Relaxed point defects in SnWO4 (Pnna)

Each is one defect in a periodic cell, named by the atoms that it adds and removes. Nearby atoms may have rearranged, and its site needn't be the most stable one. Unless it was free, the lattice is the bulk crystal's, which may come from another functional.

One interstitial Pd atom (O64PdSn16W16, charge +2), loosely relaxed in r2SCAN:
97
Lattice="11.2598 0 0 5.6299 0 -10.032 0 11.7166 0" pbc="T T T"
O 10.571 3.53 -9.985
O 16.163 3.512 -9.996
O 6.42 8.265 -10
O 11.989 8.359 -9.98
O 8.983 1.341 -9.832
O 14.657 1.243 -9.569
O 16.388 10.51 -9.513
O 10.479 10.555 -9.407
Sn 12.922 0.076 -8.965
Sn 7.084 11.682 -9.021
W 9.243 3.053 -8.895
W 14.982 2.96 -8.772
W 10.363 8.72 -8.768
W 15.986 8.809 -8.778
Sn 12.671 5.833 -8.598
Sn 6.955 5.911 -8.619
Pd 10.234 0.485 -8.219
O 8.978 4.684 -8.07
O 14.575 4.635 -8.011
O 10.691 7.04 -8.007
O 5.089 7.102 -8.017
O 13.27 2.332 -7.574
O 7.658 2.391 -7.625
O 4.857 2.401 -7.504
O 10.354 2.354 -7.481
O 9.19 9.256 -7.499
O 11.965 9.313 -7.478
O 14.796 9.34 -7.548
O 6.362 9.353 -7.458
O 6.166 4.635 -7.03
O 11.737 4.562 -7.05
O 7.863 7.083 -6.986
O 13.528 7.069 -7.009
Sn 9.826 5.838 -6.411
Sn 4.204 5.882 -6.418
W 6.554 2.932 -6.308
W 12.148 2.9 -6.272
W 7.586 8.796 -6.282
W 13.168 8.78 -6.264
Sn 4.235 0.012 -6.126
Sn 9.898 11.649 -5.825
O 6.195 1.223 -5.569
O 11.768 1.193 -5.492
O 13.557 10.478 -5.513
O 8.049 10.557 -5.546
O 13.357 3.442 -5.077
O 7.773 3.451 -5.08
O 3.608 8.225 -5.063
O 4.943 3.468 -4.988
O 10.547 3.462 -4.972
O 9.251 8.229 -5.025
O 12.042 8.219 -4.973
O 6.482 8.304 -4.941
O 3.38 1.227 -4.513
O 9.008 1.194 -4.494
O 5.105 10.494 -4.546
O 10.797 10.484 -4.461
Sn 7.036 0.023 -3.956
Sn 12.754 11.686 -3.902
W 3.749 2.933 -3.771
W 4.752 8.791 -3.806
W 9.344 2.963 -3.744
W 10.383 8.725 -3.731
Sn 12.672 5.834 -3.608
Sn 7.01 5.915 -3.603
O 3.344 4.635 -3.051
O 5.124 7.075 -3.05
O 9.007 4.632 -3.006
O 10.705 7.053 -2.984
O 3.571 9.303 -2.552
O 2.061 2.404 -2.516
O 4.865 2.375 -2.473
O 7.7 2.378 -2.542
O 10.508 2.387 -2.474
O 9.172 9.3 -2.534
O 11.989 9.311 -2.488
O 6.351 9.363 -2.472
O 6.165 4.623 -2.04
O 11.771 4.644 -2.011
O 2.274 7.075 -2.03
O 7.869 7.095 -1.962
Sn 4.229 5.873 -1.469
Sn 9.829 5.852 -1.381
W 0.879 2.94 -1.292
W 6.555 2.941 -1.27
W 1.93 8.77 -1.263
W 7.544 8.821 -1.259
Sn 4.268 11.668 -1.281
Sn 9.93 0.003 -1.128
O 2.312 10.513 -0.614
O 7.967 10.527 -0.563
O 6.206 1.241 -0.502
O 0.548 1.256 -0.496
O 7.736 3.5 -0.037
O 2.069 3.568 -0.028
O 3.573 8.217 -0.011
O 9.21 8.263 -0.009

One interstitial Pd atom (O64PdSn16W16, charge +4), loosely relaxed in r2SCAN:
97
Lattice="11.2598 0 0 5.6299 0 -10.032 0 11.7166 0" pbc="T T T"
O 13.241 3.576 -10.014
O 9.215 8.247 -10.014
O 14.79 8.218 -9.996
O 8.986 1.189 -9.568
O 14.551 1.244 -9.583
O 10.69 10.51 -9.562
O 16.343 10.484 -9.562
Pd 10.516 5.393 -9.239
Sn 6.916 11.643 -8.979
Sn 12.654 11.715 -8.959
W 14.923 2.896 -8.837
W 10.387 8.849 -8.794
W 15.973 8.78 -8.781
W 9.159 2.773 -8.677
Sn 6.998 5.895 -8.625
Sn 12.912 5.763 -8.462
O 14.601 4.714 -8.079
O 10.639 7.014 -8.061
O 8.916 4.639 -8.012
O 5.127 7.105 -8.009
O 4.81 2.411 -7.56
O 7.65 2.363 -7.553
O 13.283 2.419 -7.554
O 12.023 9.281 -7.579
O 6.412 9.364 -7.558
O 10.474 2.373 -7.542
O 9.25 9.323 -7.488
O 14.842 9.338 -7.508
O 6.139 4.627 -7.05
O 11.76 4.666 -7.073
O 13.602 7.055 -7.079
O 7.907 7.089 -6.999
Sn 4.294 5.886 -6.401
W 12.136 2.906 -6.259
Sn 9.771 5.902 -6.262
W 7.536 8.797 -6.285
W 13.171 8.797 -6.269
Sn 4.21 0.018 -6.166
W 6.442 2.955 -6.228
Sn 9.798 11.647 -6.069
O 6.126 1.213 -5.567
O 11.823 1.243 -5.511
O 7.912 10.49 -5.5
O 13.478 10.472 -5.542
O 7.67 3.471 -5.054
O 10.479 3.48 -5.059
O 11.967 8.199 -5.094
O 4.867 3.47 -5.029
O 13.325 3.5 -5.047
O 3.522 8.233 -5.01
O 9.17 8.223 -4.969
O 6.345 8.252 -5.05
O 3.36 1.221 -4.53
O 8.927 1.226 -4.503
O 5.034 10.5 -4.545
O 10.736 10.47 -4.465
Sn 7.027 0.034 -3.937
Sn 12.607 11.662 -3.899
W 3.666 2.879 -3.776
W 9.339 2.922 -3.776
W 4.734 8.827 -3.813
W 10.361 8.75 -3.737
Sn 7.087 5.888 -3.623
Sn 12.663 5.83 -3.548
O 3.32 4.647 -2.986
O 8.968 4.624 -3.024
O 5.145 7.068 -3.04
O 10.731 7.054 -2.981
O 10.51 2.362 -2.558
O 12.127 9.202 -2.581
O 2.052 2.393 -2.547
O 4.843 2.401 -2.521
O 7.646 2.449 -2.487
O 3.614 9.289 -2.496
O 6.38 9.329 -2.534
O 9.236 9.317 -2.457
O 11.746 4.628 -2.003
O 6.057 4.699 -2.021
O 7.911 7.083 -2.01
O 2.447 6.937 -1.889
Sn 4.275 5.872 -1.686
Sn 9.85 5.804 -1.425
W 0.875 2.904 -1.265
W 7.534 8.778 -1.272
W 6.467 2.952 -1.247
W 1.962 8.749 -1.237
Sn 4.188 11.686 -1.166
Sn 9.79 11.653 -1.158
O 0.508 1.216 -0.54
O 6.105 1.297 -0.486
O 2.264 10.455 -0.536
O 7.893 10.498 -0.521
O 10.453 3.456 -0.05
O 2.025 3.453 -0.009
O 4.746 3.556 -0.002
O 0.746 8.226 -0.038
O 6.377 8.222 -0.003

One interstitial Pd atom (O64PdSn16W16), loosely relaxed in r2SCAN:
97
Lattice="11.2598 0 0 5.6299 0 -10.032 0 11.7166 0" pbc="T T T"
O 10.531 3.466 -10.021
O 7.698 3.557 -10.03
O 9.178 8.181 -10.023
O 12.017 8.213 -10.03
O 14.827 8.235 -10.014
O 6.397 8.255 -10.029
O 8.866 1.362 -9.889
O 10.711 10.413 -9.638
O 14.602 1.22 -9.523
O 16.371 10.492 -9.545
Sn 12.655 0.013 -8.99
Sn 7.046 11.689 -9
W 9.326 2.927 -8.798
W 14.975 2.929 -8.785
W 10.372 8.732 -8.798
W 16.002 8.791 -8.776
Sn 12.683 5.84 -8.587
Sn 7.086 5.855 -8.606
Pd 9.86 0.408 -8.29
O 8.997 4.642 -8.022
O 14.623 4.641 -8.048
O 5.113 7.104 -8.02
O 10.736 7.059 -8.019
O 7.677 2.408 -7.583
O 4.893 2.387 -7.546
O 13.35 2.401 -7.483
O 10.611 2.61 -7.46
O 9.199 9.299 -7.54
O 12.004 9.344 -7.545
O 6.392 9.368 -7.502
O 14.841 9.36 -7.525
O 6.164 4.648 -7.042
O 7.89 7.099 -6.99
O 13.562 7.121 -7.048
O 11.902 4.753 -6.897
Sn 4.252 5.845 -6.461
Sn 9.922 5.797 -6.411
W 6.542 2.936 -6.287
W 12.141 2.934 -6.268
W 7.581 8.795 -6.28
W 13.175 8.8 -6.295
Sn 4.221 11.704 -6.127
Sn 9.872 11.68 -5.845
O 6.193 1.235 -5.541
O 7.98 10.521 -5.494
O 13.548 10.512 -5.541
O 11.804 1.262 -5.426
O 7.735 3.486 -5.065
O 4.9 3.484 -5.04
O 10.513 3.523 -4.971
O 13.335 3.505 -4.967
O 3.563 8.249 -5.017
O 6.414 8.276 -4.999
O 9.227 8.264 -5.01
O 12.01 8.256 -5.038
O 3.373 1.23 -4.535
O 8.973 1.226 -4.462
O 5.091 10.496 -4.519
O 10.776 10.517 -4.42
Sn 7.012 0.014 -3.928
Sn 12.738 11.709 -3.903
W 3.697 2.953 -3.813
W 4.754 8.774 -3.788
W 9.344 2.96 -3.73
W 10.386 8.75 -3.73
Sn 12.724 5.797 -3.62
Sn 7.04 5.878 -3.592
O 8.975 4.649 -2.989
O 3.366 4.66 -3.024
O 5.113 7.075 -3.026
O 10.722 7.068 -3.003
O 2.076 2.394 -2.494
O 4.856 2.405 -2.527
O 7.679 2.41 -2.544
O 10.516 2.399 -2.5
O 3.6 9.311 -2.504
O 6.383 9.337 -2.493
O 9.208 9.312 -2.494
O 12.029 9.302 -2.515
O 6.16 4.643 -2.018
O 11.79 4.639 -2.022
O 2.294 7.065 -2.013
O 7.918 7.077 -2
Sn 4.245 5.842 -1.43
Sn 9.88 5.84 -1.402
W 6.506 2.926 -1.274
W 1.94 8.755 -1.263
W 7.554 8.777 -1.253
Sn 4.208 11.659 -1.314
W 0.914 2.941 -1.245
Sn 9.848 0.004 -1.082
O 6.169 1.192 -0.594
O 2.313 10.492 -0.567
O 0.51 1.251 -0.513
O 7.924 10.481 -0.504
O 7.682 3.443 -0.012
O 10.502 3.488 -0.011

One interstitial Pd atom (O64PdSn16W16, charge +1, atomic moments summing to 0.9 μB), loosely relaxed in r2SCAN:
97
Lattice="11.2598 0 0 5.6299 0 -10.032 0 11.7166 0" pbc="T T T"
O 10.554 3.498 -10.013
O 16.16 3.505 -10.005
O 9.186 8.202 -10.031
O 6.412 8.264 -9.998
O 11.997 8.3 -9.995
O 8.913 1.334 -9.842
O 14.648 1.236 -9.562
O 10.577 10.498 -9.502
O 16.378 10.504 -9.525
Sn 12.892 0.061 -8.972
Sn 7.092 11.712 -9.021
W 9.286 3.002 -8.855
W 14.983 2.959 -8.771
W 10.351 8.745 -8.775
W 15.986 8.807 -8.783
Sn 6.992 5.894 -8.627
Sn 12.649 5.861 -8.59
Pd 10.269 0.513 -8.241
O 8.98 4.676 -8.085
O 14.598 4.637 -8.019
O 5.089 7.102 -8.021
O 10.71 7.052 -8.006
O 7.684 2.382 -7.61
O 13.294 2.358 -7.56
O 4.871 2.391 -7.514
O 10.454 2.469 -7.48
O 9.175 9.287 -7.51
O 11.97 9.322 -7.493
O 14.798 9.347 -7.548
O 6.354 9.353 -7.463
O 6.173 4.627 -7.043
O 11.789 4.632 -7.001
O 7.871 7.082 -6.998
O 13.538 7.084 -7.016
Sn 9.842 5.83 -6.429
Sn 4.212 5.886 -6.435
W 6.558 2.929 -6.307
W 12.165 2.923 -6.262
W 7.565 8.785 -6.275
W 13.166 8.792 -6.27
Sn 4.239 0.007 -6.121
Sn 9.84 11.618 -5.846
O 6.199 1.222 -5.56
O 11.804 1.242 -5.469
O 7.978 10.508 -5.484
O 13.551 10.49 -5.52
O 7.77 3.458 -5.088
O 13.384 3.475 -5.062
O 4.948 3.471 -4.995
O 10.552 3.478 -4.967
O 3.59 8.232 -5.05
O 9.235 8.229 -5.022
O 12.031 8.23 -4.988
O 6.434 8.261 -4.965
O 3.382 1.229 -4.518
O 8.993 1.198 -4.466
O 5.097 10.49 -4.53
O 10.777 10.485 -4.432
Sn 7.014 0.024 -3.923
Sn 12.739 11.712 -3.912
W 3.744 2.942 -3.779
W 4.746 8.78 -3.795
W 9.35 2.953 -3.744
W 10.374 8.734 -3.733
Sn 12.673 5.84 -3.603
Sn 7.013 5.894 -3.6
O 3.355 4.64 -3.039
O 8.991 4.636 -3.01
O 5.109 7.07 -3.034
O 10.714 7.052 -2.99
O 7.689 2.397 -2.551
O 2.061 2.405 -2.524
O 4.866 2.377 -2.487
O 10.502 2.389 -2.476
O 3.567 9.3 -2.537
O 6.355 9.346 -2.481
O 9.174 9.296 -2.522
O 11.992 9.302 -2.485
O 6.158 4.629 -2.032
O 11.772 4.64 -2.019
O 2.274 7.066 -2.013
O 7.878 7.08 -1.978
Sn 9.83 5.847 -1.397
Sn 4.227 5.862 -1.449
W 0.899 2.946 -1.276
W 6.545 2.938 -1.27
W 1.928 8.769 -1.257
W 7.54 8.799 -1.253
Sn 4.256 11.679 -1.276
Sn 9.922 0.01 -1.123
O 2.313 10.505 -0.593
O 6.209 1.223 -0.537
O 0.529 1.253 -0.511
O 7.949 10.507 -0.549
O 7.73 3.486 -0.036
O 2.067 3.562 -0.028
O 9.203 8.251 -0.006

One interstitial Pd atom (O64PdSn16W16, charge +3, atomic moments summing to 0.9 μB), loosely relaxed in r2SCAN:
97
Lattice="11.2598 0 0 5.6299 0 -10.032 0 11.7166 0" pbc="T T T"
O 7.662 3.464 -10.018
O 13.268 3.55 -10.022
O 14.778 8.225 -10.001
O 9.179 8.282 -10.027
O 8.979 1.189 -9.55
O 14.56 1.234 -9.573
O 10.679 10.526 -9.556
O 16.335 10.482 -9.554
Pd 10.446 5.4 -9.297
Sn 12.65 0.006 -8.966
Sn 6.925 11.646 -8.974
W 14.945 2.892 -8.817
W 15.969 8.773 -8.785
W 10.36 8.852 -8.801
W 9.179 2.784 -8.666
Sn 7.031 5.888 -8.597
Sn 12.928 5.774 -8.515
O 10.569 7.027 -8.1
O 14.622 4.666 -8.038
O 5.118 7.089 -8.026
O 8.925 4.59 -7.906
O 4.842 2.375 -7.559
O 6.404 9.347 -7.561
O 12.002 9.261 -7.577
O 7.657 2.33 -7.543
O 10.499 2.355 -7.549
O 13.304 2.398 -7.544
O 9.226 9.341 -7.495
O 14.833 9.323 -7.513
O 6.15 4.611 -7.051
O 11.779 4.645 -7.063
O 13.588 7.045 -7.022
O 7.91 7.079 -6.975
Sn 4.295 5.876 -6.397
W 12.149 2.914 -6.266
Sn 9.813 5.9 -6.273
W 7.537 8.798 -6.282
W 13.161 8.779 -6.274
Sn 4.202 0.005 -6.159
W 6.456 2.937 -6.23
Sn 9.805 11.663 -6.071
O 6.132 1.206 -5.551
O 11.81 1.239 -5.514
O 7.902 10.494 -5.502
O 13.483 10.472 -5.549
O 10.484 3.473 -5.052
O 11.963 8.206 -5.078
O 4.871 3.464 -5.043
O 7.678 3.462 -5.05
O 13.328 3.495 -5.038
O 3.521 8.244 -5.004
O 9.167 8.236 -4.977
O 6.341 8.259 -5.049
O 3.358 1.222 -4.535
O 8.937 1.22 -4.495
O 5.041 10.509 -4.543
O 10.727 10.481 -4.478
Sn 7.03 0.029 -3.929
Sn 12.61 11.667 -3.92
W 3.674 2.883 -3.779
W 9.346 2.92 -3.768
W 4.731 8.833 -3.809
W 10.355 8.762 -3.741
Sn 12.652 5.832 -3.573
Sn 7.093 5.883 -3.624
O 5.142 7.077 -3.055
O 8.976 4.623 -3.023
O 3.336 4.655 -3.014
O 10.722 7.066 -2.989
O 12.095 9.241 -2.583
O 2.075 2.398 -2.526
O 4.859 2.395 -2.537
O 7.661 2.43 -2.487
O 10.521 2.368 -2.546
O 3.604 9.308 -2.5
O 6.381 9.34 -2.544
O 9.222 9.325 -2.467
O 11.769 4.626 -1.998
O 6.083 4.675 -2.041
O 7.9 7.087 -2.006
O 2.414 6.982 -1.937
Sn 4.26 5.894 -1.687
Sn 9.857 5.816 -1.42
W 0.889 2.911 -1.253
W 1.941 8.763 -1.253
W 7.524 8.784 -1.273
W 6.482 2.955 -1.25
Sn 4.182 11.702 -1.151
Sn 9.795 11.665 -1.141
O 0.519 1.218 -0.532
O 6.101 1.296 -0.488
O 2.245 10.474 -0.548
O 7.889 10.504 -0.524
O 0.728 8.229 -0.053
O 4.747 3.539 -0.011
O 10.474 3.452 -0.035
O 6.343 8.254 -0.024
